Relaxed point defects in MgSnN2 (Pna21)

Each is one defect in a periodic cell, named by the atoms that it adds and removes. Nearby atoms may have rearranged, and its site needn't be the most stable one. Unless it was free, the lattice is the bulk crystal's, which may come from another functional.

One interstitial Ag atom (AgMg16N32Sn16), relaxed in r2SCAN with the lattice free:
65
Lattice="-5.9428 -6.9024 -5.5231 -5.9561 6.9225 -5.534 5.9667 6.9112 -5.5597" pbc="T T T"
N -5.413 4.379 -14.529
Mg -3.423 4.332 -13.841
Mg -6.448 6.063 -13.817
Sn -3.499 7.671 -13.622
Mg -8.278 2.689 -12.146
N -6.285 2.624 -11.887
N -3.426 0.865 -11.739
N -3.475 4.338 -11.719
N -6.474 6.014 -11.701
N -3.495 7.691 -11.547
Mg -2.465 9.53 -11.223
Mg -5.435 0.899 -11.073
Mg -2.483 2.606 -11.064
Sn -5.445 4.318 -11.06
Sn -2.463 5.994 -11.01
Ag -9.487 2.623 -10.084
N -5.48 4.292 -8.961
N 0.492 4.312 -8.966
N 0.582 7.733 -9
N -5.537 -2.589 -8.943
N -8.453 -0.812 -8.937
N -2.478 -0.791 -8.949
N -5.427 0.906 -8.934
N 0.53 0.888 -8.922
N -2.454 2.591 -8.942
N -2.477 6.037 -8.938
N -2.424 9.504 -8.796
Mg -3.526 -2.504 -8.456
Sn -0.32 9.495 -8.478
Sn -3.523 7.724 -8.409
Mg -6.456 -0.823 -8.29
Sn -3.452 0.898 -8.266
Sn -0.489 2.601 -8.277
Mg -3.461 4.314 -8.282
Mg -6.47 6.033 -8.305
Mg -0.482 6.063 -8.283
Sn 2.532 7.772 -8.301
N -8.444 2.59 -8.19
Sn -6.396 2.592 -8.19
Mg 2.466 4.42 -8.105
N -3.527 -2.531 -6.276
N -3.475 7.802 -6.279
N -6.449 -4.281 -6.174
N -6.486 -0.848 -6.173
N -3.415 0.847 -6.185
N -0.471 2.626 -6.192
N -3.455 4.393 -6.172
N -6.486 6.043 -6.188
N -0.525 6.073 -6.167
N -6.334 2.633 -6.086
N 2.43 4.401 -6.023
Mg -5.492 -6.054 -5.546
Sn -5.505 -2.549 -5.531
Sn -2.483 -0.881 -5.51
Mg -5.41 0.848 -5.535
Mg 0.433 0.851 -5.504
Mg -2.484 2.618 -5.53
Sn -5.416 4.389 -5.522
Sn 0.434 4.355 -5.496
Sn -2.493 6.122 -5.514
Sn 3.49 6.095 -5.498
N -2.512 -0.868 -3.417
N 0.448 0.877 -3.409
N -2.477 2.575 -3.413
Sn -0.52 2.594 -2.737
